Relaxed structures: Cc BiScO3(010) on I-42d CuGaS2(101)

1 cell of BiScO3(010) on 3 of CuGaS2(101), with [001] along [1-3-1]; the film is strained by +1.1% and −1.8% in the plane and +0.4% along its normal. The learned potential PET-MAD placed the film on the substrate, for up to three pairs of terminations. DFT then relaxed up to 6 Å on each side of the interface, with the rest of the substrate held and the rest of the film rigid, and the same atoms of each slab alone.

The interface (28 Bi, 30 Cu, 30 Ga, 84 O, 60 S and 28 Sc atoms), relaxed in r2SCAN+rVV10:
260
Lattice="7.9583 5.8653 0 -7.9583 5.8653 0 0 0 57.6" pbc="T T F"
S -1.647 1.563 6.938
S -4.299 7.428 6.938
S 1.006 7.428 6.938
Cu -0.073 0.267 7.492
Cu -2.726 6.132 7.492
Cu 2.58 6.132 7.492
Cu -0.305 2.854 8.145
Cu -2.958 8.719 8.145
Cu 2.348 8.719 8.145
S -6.537 4.95 8.444
S -1.231 4.95 8.444
S 4.074 4.95 8.444
Ga -5.22 6.821 8.895
Ga 0.085 6.821 8.895
Ga 5.391 6.821 8.895
S 1.361 2.685 9.601
S -1.292 8.55 9.601
S 4.013 8.55 9.601
Ga -2.66 4.486 10.19
Ga 2.645 4.486 10.19
Ga -0.008 10.351 10.19
S -3.987 6.245 10.775
S 1.318 6.245 10.775
S 6.624 6.245 10.775
Cu 0.001 2.138 11.352
Cu -2.652 8.004 11.352
Cu 2.654 8.004 11.352
S -1.324 3.899 11.951
S 3.982 3.899 11.951
S 1.329 9.764 11.951
Cu -5.306 5.665 12.543
Cu 0 5.665 12.543
Cu 5.306 5.665 12.543
S 1.326 1.565 13.132
S -1.326 7.43 13.132
S 3.979 7.43 13.132
Ga -2.653 3.332 13.726
Ga 2.653 3.332 13.726
Ga 0 9.197 13.726
S -3.982 5.098 14.317
S 1.324 5.098 14.317
S 6.629 5.098 14.317
Ga 0 0.999 14.909
Ga -2.653 6.865 14.909
Ga 2.653 6.865 14.909
S -1.326 2.767 15.503
S -3.979 8.632 15.503
S 1.326 8.632 15.503
Cu -5.306 4.532 16.092
Cu 0 4.532 16.092
Cu 5.306 4.532 16.092
S -6.629 6.298 16.683
S -1.324 6.298 16.683
S 3.982 6.298 16.683
Cu -2.653 2.199 17.275
Cu 2.653 2.199 17.275
Cu 0 8.065 17.275
S -3.979 3.964 17.864
S 1.326 3.964 17.864
S -1.326 9.83 17.864
Ga -2.653 5.732 18.458
Ga 2.653 5.732 18.458
Ga 0 11.597 18.458
S -1.329 1.633 19.049
S -3.982 7.498 19.049
S 1.324 7.498 19.049
Ga 0 3.399 19.641
Ga -2.653 9.264 19.641
Ga 2.653 9.264 19.641
S -6.632 5.166 20.234
S -1.326 5.166 20.234
S 3.979 5.166 20.234
Cu -5.306 6.931 20.824
Cu 0 6.932 20.824
Cu 5.306 6.931 20.824
S 1.329 2.832 21.415
S -1.324 8.698 21.415
S 3.982 8.698 21.415
Cu -2.653 4.599 22.007
Cu 2.653 4.599 22.007
Cu 0 10.464 22.007
S -3.979 6.364 22.596
S 1.326 6.364 22.596
S 6.632 6.364 22.596
Ga 0 2.266 23.19
Ga -2.653 8.131 23.19
Ga 2.653 8.131 23.19
S -1.329 4.032 23.781
S 3.977 4.032 23.781
S 1.324 9.898 23.781
Ga -5.286 5.788 24.375
Ga -0.012 5.801 24.359
Ga 5.31 5.792 24.376
S 1.351 1.701 24.941
S -1.329 7.558 24.98
S 3.991 7.574 24.961
Cu -0.009 9.328 25.533
Cu -2.616 3.462 25.594
Cu 2.662 3.469 25.572
S -3.962 5.23 26.143
S 1.268 5.196 26.144
S 6.659 5.237 26.151
Cu 2.525 7.024 26.615
Cu 0.085 1.105 26.717
Cu -2.571 6.929 26.804
S -1.254 2.841 27.341
S -3.929 8.708 27.295
S 1.338 8.842 27.303
Ga 5.372 4.566 27.91
Ga -0.069 4.714 27.956
Ga -5.303 4.755 27.953
S 3.919 6.345 28.275
S -6.627 6.509 28.541
S -1.326 6.449 28.673
Ga -2.741 2.25 28.943
Ga 2.741 2.334 29.094
Ga 0.112 8.166 29.092
S -3.771 4.173 29.516
S 1.486 4.26 29.583
S -1.4 9.865 29.762
O 1.274 7.736 30.442
O 5.377 7.324 30.645
O -4.589 7.913 30.814
Bi 3.288 6.32 30.925
O -6.465 5.055 31.141
O -0.267 2.594 31.76
O 3.613 4.417 31.838
Bi -0.1 0.305 31.97
Sc -2.325 2.935 32.042
Sc 1.708 3.149 31.976
Bi -4.497 5.877 32.009
Sc -2.808 8.991 31.98
Sc 1.408 9.034 31.968
Bi -0.414 6.016 32.247
O -0.693 8.391 32.345
O -4.471 3.348 32.35
O -2.112 4.811 32.861
O 1.686 1.264 33.01
O 1.154 4.681 33.161
O -3.211 7.477 33.235
O 5.739 4.338 33.609
O 1.777 7.633 33.559
O 0.748 10.361 33.586
O 5.268 7.68 33.657
O -4.535 5.308 34.408
O -0.583 6.41 34.384
Bi 3.461 8.784 34.462
Bi -0.651 8.96 34.458
Sc -2.601 5.995 34.706
Sc 1.47 5.989 34.797
Sc 5.456 5.983 34.817
Sc -6.429 5.955 34.856
O -0.5 0.683 35.213
Bi 3.507 3.006 35.159
Bi -0.526 3.161 35.172
O 3.465 5.512 35.215
O -2.205 4.344 35.982
O -2.859 7.621 36.019
O 2 1.709 36.053
O 0.978 4.427 36.093
O 5.986 4.621 36.409
O 1.817 7.303 36.45
O 4.975 7.334 36.456
O 1.145 10.57 36.48
O -0.504 2.541 37.302
O 3.47 3.597 37.306
Bi 7.456 5.909 37.342
Bi 3.435 6.097 37.356
Sc -2.495 3.063 37.713
Sc 1.476 3.067 37.696
Sc -2.495 8.928 37.696
Sc 1.479 8.931 37.712
O -4.487 3.595 38.105
Bi -0.504 5.909 38.069
Bi -4.53 6.099 38.051
O -0.503 8.405 38.106
O 1.145 4.708 38.928
O -2.984 7.329 38.947
O 1.814 1.441 38.961
O -1.967 4.615 39.007
O 2.006 7.554 39.317
O 5.796 4.371 39.357
O 5.124 7.637 39.387
O 0.996 10.267 39.364
O -4.483 5.474 40.21
O -0.509 6.53 40.213
Bi 3.477 8.842 40.25
Bi -0.544 9.03 40.264
Sc -6.474 5.995 40.621
Sc -2.503 6 40.604
Sc 1.485 5.995 40.603
Sc 5.458 5.998 40.62
O -0.508 0.662 41.012
Bi 3.475 2.977 40.976
Bi -0.551 3.166 40.958
O 3.476 5.472 41.013
O -2.834 7.641 41.835
O 2.012 1.683 41.914
O -2.165 4.373 41.868
O 0.995 4.397 41.855
O 5.986 4.621 42.224
O 1.817 7.303 42.265
O 4.975 7.334 42.271
O 1.145 10.57 42.294
O -0.504 2.541 43.117
O 3.47 3.597 43.121
Bi 7.456 5.909 43.157
Bi 3.435 6.097 43.171
Sc -2.495 3.063 43.528
Sc 1.476 3.067 43.511
Sc -2.495 8.928 43.511
Sc 1.479 8.931 43.527
O -4.487 3.595 43.92
Bi -0.504 5.909 43.883
Bi -4.53 6.099 43.865
O -0.503 8.405 43.92
O 1.145 4.708 44.743
O 1.814 1.441 44.776
O -1.967 4.615 44.822
O -2.984 7.329 44.762
O 2.006 7.554 45.131
O 5.796 4.371 45.172
O 5.124 7.637 45.202
O 0.996 10.267 45.179
O -4.457 5.422 45.974
O -0.496 6.477 46.008
Bi 3.47 8.84 46.016
Bi -0.577 9.022 46.112
Sc -2.504 6.044 46.393
Sc 1.492 5.979 46.393
Sc -6.404 5.954 46.457
Sc 5.482 5.969 46.48
O -0.414 0.788 46.824
Bi -0.544 3.179 46.757
Bi 3.444 3.087 46.916
O 3.512 5.743 46.901
O 1.284 4.134 47.448
O -2.624 7.767 47.511
O -2.205 4.461 47.741
O 6.156 4.602 47.947
O -5.587 7.325 47.895
O 1.53 7.24 48.047
O 1.196 10.615 48.11
O 5.311 7.099 48.451
O -0.466 2.659 48.88
Bi 7.378 6.145 48.938
O 3.584 3.715 48.98
Bi 3.276 6.317 49.077
Sc 1.356 8.921 49.127
Sc -2.328 8.813 49.217
Sc -2.645 3.192 49.307
Sc 1.484 3.295 49.483
O 3.326 8.605 49.65
Bi -0.849 5.864 49.797
Bi -4.786 6.319 49.798
O -0.435 8.694 49.875
O 1.042 5.049 50.282
O -3.035 7.302 50.301
O 1.786 1.686 50.618
O -2.013 4.411 50.669

The strained slab of Cc BiScO3(010) alone (28 Bi, 84 O and 28 Sc atoms), relaxed in r2SCAN+rVV10:
140
Lattice="7.9583 5.8653 0 -7.9583 5.8653 0 0 0 33.6" pbc="T T F"
O 5.967 4.439 6.748
O 1.815 7.555 6.788
O 4.94 7.311 7.108
O 1.034 10.922 7.161
O -0.411 2.772 7.564
Bi 3.197 6.332 7.624
Bi 7.119 5.869 7.666
O 3.358 2.762 7.776
Sc 1.494 9.158 7.929
Sc -2.61 9.064 8.097
Sc -2.321 2.958 8.192
Sc 1.391 3.048 8.276
Bi -4.648 6.303 8.34
O -4.367 3.716 8.431
Bi -0.562 6.129 8.461
O -0.445 8.511 8.522
O -2.635 7.109 8.968
O 1.212 4.76 9.265
O 1.579 1.386 9.388
O -1.796 4.604 9.436
O 2.388 7.335 9.518
O 5.794 4.463 9.66
O 5.327 7.773 9.903
O 1.29 9.998 9.961
O -4.425 5.733 10.503
Bi 3.46 8.959 10.492
O -0.39 6.639 10.567
Bi -0.53 9.027 10.649
Sc -2.451 5.98 10.918
Sc 1.579 5.95 10.94
Sc -6.452 5.966 11.027
Sc 5.471 6.041 11.017
Bi -0.571 3.146 11.311
O -0.479 0.608 11.398
Bi 3.462 2.962 11.402
O 3.525 5.407 11.422
O -2.768 7.668 12.135
O -2.139 4.402 12.235
O 1.055 4.361 12.181
O 2.043 1.636 12.336
O 5.995 4.605 12.595
O 1.827 7.288 12.636
O 4.985 7.319 12.643
O 1.154 10.554 12.666
O -0.494 2.525 13.489
O 3.479 3.582 13.492
Bi 7.465 5.893 13.528
Bi 3.444 6.082 13.543
Sc -2.485 3.047 13.9
Sc 1.485 3.051 13.883
Sc -2.485 8.912 13.882
Sc 1.488 8.915 13.899
Bi -4.521 6.083 14.237
O -4.477 3.579 14.291
Bi -0.495 5.894 14.255
O -0.493 8.389 14.292
O 1.824 1.425 15.147
O 1.155 4.693 15.114
O -2.975 7.314 15.134
O -1.958 4.6 15.193
O 5.806 4.355 15.544
O 2.016 7.538 15.503
O 5.133 7.621 15.573
O 1.006 10.251 15.55
O -4.473 5.458 16.396
O -0.5 6.514 16.4
Bi 3.486 8.826 16.436
Bi -0.535 9.014 16.45
Sc -6.465 5.98 16.807
Sc -2.494 5.984 16.79
Sc 1.494 5.979 16.79
Sc 5.467 5.983 16.806
Bi -0.542 3.151 17.144
O -0.498 0.646 17.198
Bi 3.484 2.961 17.162
O 3.486 5.457 17.199
O 1.004 4.381 18.041
O -2.824 7.625 18.022
O 2.021 1.667 18.101
O -2.155 4.358 18.055
O 5.995 4.605 18.41
O 1.827 7.288 18.451
O 4.985 7.319 18.458
O 1.154 10.554 18.481
O -0.494 2.525 19.303
O 3.479 3.582 19.307
Bi 7.465 5.893 19.343
Bi 3.444 6.082 19.358
Sc -2.485 3.047 19.714
Sc 1.485 3.051 19.697
Sc -2.485 8.912 19.697
Sc 1.488 8.915 19.713
O -4.477 3.579 20.106
Bi -0.495 5.894 20.07
Bi -4.521 6.083 20.052
O -0.493 8.389 20.107
O 1.155 4.693 20.929
O -2.975 7.314 20.948
O 1.824 1.425 20.962
O -1.958 4.6 21.008
O 2.016 7.538 21.318
O 5.806 4.355 21.359
O 5.133 7.621 21.388
O 1.006 10.251 21.365
O -4.448 5.407 22.161
O -0.486 6.462 22.194
Bi 3.479 8.825 22.202
Bi -0.568 9.007 22.299
Sc -6.395 5.939 22.644
Sc -2.494 6.029 22.579
Sc 1.501 5.963 22.579
Sc 5.491 5.954 22.666
Bi -0.534 3.163 22.943
O -0.405 0.773 23.01
Bi 3.454 3.071 23.102
O 3.521 5.728 23.088
O 1.294 4.119 23.634
O -2.615 7.751 23.697
O -2.196 4.446 23.927
O 6.165 4.587 24.134
O -5.578 7.309 24.081
O 1.54 7.224 24.233
O 1.206 10.6 24.296
O 5.32 7.084 24.637
O -0.456 2.643 25.066
Bi 7.387 6.13 25.125
O 3.594 3.7 25.167
Bi 3.285 6.301 25.263
Sc 1.365 8.906 25.313
Sc -2.319 8.798 25.403
Sc -2.635 3.176 25.493
Sc 1.493 3.28 25.669
O 3.336 8.589 25.836
Bi -0.84 5.848 25.983
Bi -4.776 6.304 25.984
O -0.425 8.678 26.061
O 1.051 5.034 26.468
O -3.026 7.287 26.487
O 1.796 1.67 26.804
O -2.003 4.396 26.856

The interface (28 Bi, 30 Cu, 30 Ga, 84 O, 60 S and 28 Sc atoms), relaxed in r2SCAN+rVV10:
260
Lattice="7.9583 5.8653 0 -7.9583 5.8653 0 0 0 57.6" pbc="T T F"
S -6.631 5.031 6.922
S -1.326 5.031 6.922
S 3.98 5.031 6.922
S 1.266 2.735 7.909
S -1.387 8.601 7.909
S 3.919 8.601 7.909
Ga -5.686 6.636 8.047
Ga -0.381 6.636 8.047
Ga 4.925 6.636 8.047
Ga -2.661 4.394 8.601
Ga 2.645 4.394 8.601
Ga -0.008 10.259 8.601
S -3.904 6.236 9.33
S 1.401 6.236 9.33
S 6.707 6.236 9.33
Cu 0.099 2.175 9.79
Cu -2.554 8.04 9.79
Cu 2.752 8.04 9.79
S -1.339 3.873 10.431
S 3.967 3.873 10.431
S 1.314 9.738 10.431
Cu -5.339 5.646 11.012
Cu -0.033 5.646 11.012
Cu 5.272 5.646 11.012
S 1.327 1.569 11.624
S -1.326 7.435 11.624
S 3.98 7.435 11.624
Ga -2.653 3.332 12.214
Ga 2.653 3.332 12.214
Ga 0 9.197 12.214
S -3.982 5.098 12.805
S 1.324 5.098 12.805
S 6.629 5.098 12.805
Ga 0 0.999 13.396
Ga -2.653 6.865 13.396
Ga 2.653 6.865 13.396
S -1.326 2.767 13.99
S -3.979 8.632 13.99
S 1.326 8.632 13.99
Cu -5.306 4.532 14.58
Cu 0 4.532 14.58
Cu 5.306 4.532 14.58
S -6.629 6.298 15.171
S -1.324 6.298 15.171
S 3.982 6.298 15.171
Cu -2.653 2.199 15.763
Cu 2.653 2.199 15.763
Cu 0 8.065 15.763
S -3.979 3.964 16.352
S 1.326 3.964 16.352
S -1.326 9.83 16.352
Ga -2.653 5.732 16.945
Ga 2.653 5.732 16.945
Ga 0 11.597 16.945
S -1.329 1.633 17.537
S -3.982 7.498 17.537
S 1.324 7.498 17.537
Ga 0 3.399 18.128
Ga -2.653 9.264 18.128
Ga 2.653 9.264 18.128
S -6.632 5.166 18.722
S -1.326 5.166 18.722
S 3.979 5.166 18.722
Cu -5.306 6.931 19.311
Cu 0 6.932 19.311
Cu 5.306 6.931 19.311
S 1.329 2.832 19.903
S -1.324 8.698 19.903
S 3.982 8.698 19.903
Cu -2.653 4.599 20.494
Cu 2.653 4.599 20.494
Cu 0 10.464 20.494
S -3.979 6.364 21.084
S 1.326 6.364 21.084
S 6.632 6.364 21.084
Ga 0 2.266 21.677
Ga -2.653 8.131 21.677
Ga 2.653 8.131 21.677
S -1.329 4.032 22.269
S 3.977 4.032 22.269
S 1.324 9.898 22.269
Ga -5.306 5.798 22.86
Ga 0 5.798 22.86
Ga 5.306 5.799 22.86
S 1.326 1.701 23.454
S -1.326 7.566 23.454
S 3.979 7.566 23.454
Cu -2.653 3.466 24.043
Cu 2.653 3.466 24.043
Cu 0 9.331 24.043
S -3.963 5.238 24.604
S 1.32 5.233 24.648
S 6.649 5.227 24.615
Cu 0.019 1.124 25.241
Cu -2.678 7.019 25.22
Cu 2.691 6.965 25.255
S 1.353 8.746 25.742
S -1.322 2.871 25.825
S -4.025 8.761 25.858
Ga -5.274 4.624 26.366
Ga 5.324 4.622 26.372
Ga -0.062 4.68 26.393
S -6.59 6.401 26.992
S -1.412 6.426 27.021
S 4.104 6.441 26.978
Ga 0.025 8.158 27.499
Ga -2.553 2.32 27.705
Ga 2.645 2.314 27.683
S -3.934 4.093 28.107
S -1.277 9.959 28.125
S 1.283 4.133 28.204
Cu 2.389 6.056 28.235
Cu -0.178 0.149 28.534
Cu -2.717 5.966 28.877
S 1.146 7.514 29.299
S -1.268 1.815 29.533
Cu -0.458 3.985 29.545
Cu -2.284 8.53 29.495
S -4.247 7.614 29.575
Cu 2.424 9.222 29.69
O -1.736 5.061 30.525
O -4.78 4.708 30.902
O 3.65 7.979 30.888
O -1.058 8.517 31.052
O -7.205 5.834 31.461
Bi -3.136 3.694 31.707
Sc -1.169 6.592 31.818
Sc -5.183 6.362 31.916
Bi 0.676 9.535 31.856
Sc 6.843 6.475 32.006
Sc 2.964 6.55 32.003
O 4.923 5.931 32.067
Bi 4.912 3.712 32.222
Bi 0.971 3.581 32.33
O 0.824 6.047 32.28
O -3.182 6.942 32.355
O 2.884 4.548 32.853
O -1.002 10.497 33.065
O 2.195 2.003 33.223
O -0.874 2.158 33.183
O -4.732 5.101 33.617
O -1.604 5.09 33.565
O 2.604 7.639 33.682
O -0.737 7.728 33.657
O 0.818 4.029 34.444
Bi -3.096 6.354 34.42
O -3.138 9.162 34.398
Bi 0.826 6.493 34.456
Sc -1.152 3.468 34.82
Sc 2.826 3.457 34.807
Sc 2.862 9.346 34.878
Sc -1.111 9.356 34.864
Bi 0.876 0.65 35.192
Bi 4.806 6.331 35.224
O 0.89 9.84 35.247
O -3.114 2.919 35.256
O 3.146 5.121 36.041
O -0.589 1.941 36.133
O 2.52 1.863 36.059
O 6.386 5.114 36.079
O -4.568 4.856 36.449
O -1.451 4.772 36.519
O -0.778 8.039 36.49
O 2.38 8.008 36.496
O -7.084 5.879 37.346
O 4.859 6.936 37.342
Bi -3.098 3.568 37.382
Bi 0.839 9.245 37.396
Sc -5.09 6.414 37.736
Sc 6.839 6.41 37.736
Sc -1.117 6.411 37.752
Sc 2.868 6.414 37.753
Bi 0.832 3.378 38.09
O 0.876 5.882 38.144
O -3.098 6.937 38.145
Bi -3.1 9.433 38.108
O 2.378 2.147 38.987
O -0.781 2.17 39.001
O 3.395 4.861 39.047
O -1.45 10.634 38.968
O -4.758 5.106 39.397
O -1.599 5.075 39.404
O 2.528 7.705 39.427
O -0.589 7.788 39.356
O 0.88 4.003 40.249
Bi -3.14 6.312 40.304
Bi 0.881 6.5 40.289
O -3.105 8.812 40.253
Sc 2.859 3.477 40.643
Sc -1.111 9.347 40.643
Sc -1.111 3.481 40.66
Sc 2.862 9.344 40.659
Bi 4.812 6.311 40.998
Bi -7.079 6.5 41.016
O -3.103 2.949 41.052
O 0.881 9.87 41.053
O 3.198 5.103 41.908
O 6.357 5.08 41.894
O -5.429 7.701 41.875
O -0.584 1.928 41.954
O -1.451 4.772 42.334
O -4.568 4.856 42.264
O -0.778 8.039 42.305
O 2.38 8.008 42.311
Bi -3.098 3.568 43.197
O -7.084 5.879 43.16
O 4.859 6.936 43.157
Bi 0.839 9.245 43.211
Sc -5.09 6.414 43.55
Sc -1.117 6.411 43.567
Sc 2.868 6.414 43.568
Sc 6.839 6.41 43.551
Bi 0.832 3.378 43.905
Bi -3.1 9.433 43.923
O 0.876 5.882 43.959
O -3.098 6.937 43.96
O 2.378 2.147 44.802
O -0.781 2.17 44.816
O -1.45 10.634 44.782
O 3.395 4.861 44.862
O -4.758 5.106 45.212
O -1.599 5.075 45.218
O 2.528 7.705 45.242
O -0.589 7.788 45.171
O 0.906 4.054 46.014
O -3.091 8.865 46.048
Bi 0.874 6.502 46.056
Bi -3.173 6.32 46.152
Sc 2.859 3.432 46.432
Sc -1.104 9.363 46.432
Sc -1.041 3.522 46.497
Sc 2.886 9.373 46.519
Bi 4.819 6.298 46.797
O -3.01 2.823 46.863
O 0.916 9.599 46.941
Bi -7.11 6.39 46.956
O 6.647 5.342 47.487
O -5.22 7.575 47.55
O 3.158 5.015 47.781
O -0.224 2.152 47.934
O -4.398 4.874 47.987
O -1.4 4.727 48.15
O -1.065 8.102 48.087
O 2.715 8.242 48.49
O 4.897 6.818 48.92
Bi -3.176 3.332 48.978
O -6.97 5.761 49.02
Bi 0.68 9.025 49.116
Sc -1.24 6.421 49.167
Sc 2.718 6.285 49.347
Sc -4.924 6.528 49.256
Sc 6.847 6.181 49.523
O 0.731 6.737 49.689
Bi 0.577 3.157 49.838
Bi 4.514 3.612 49.837
O -3.03 6.648 49.915
O 2.328 2.174 50.34
O -1.554 10.293 50.321
O -0.81 1.926 50.657
O 3.35 5.066 50.709
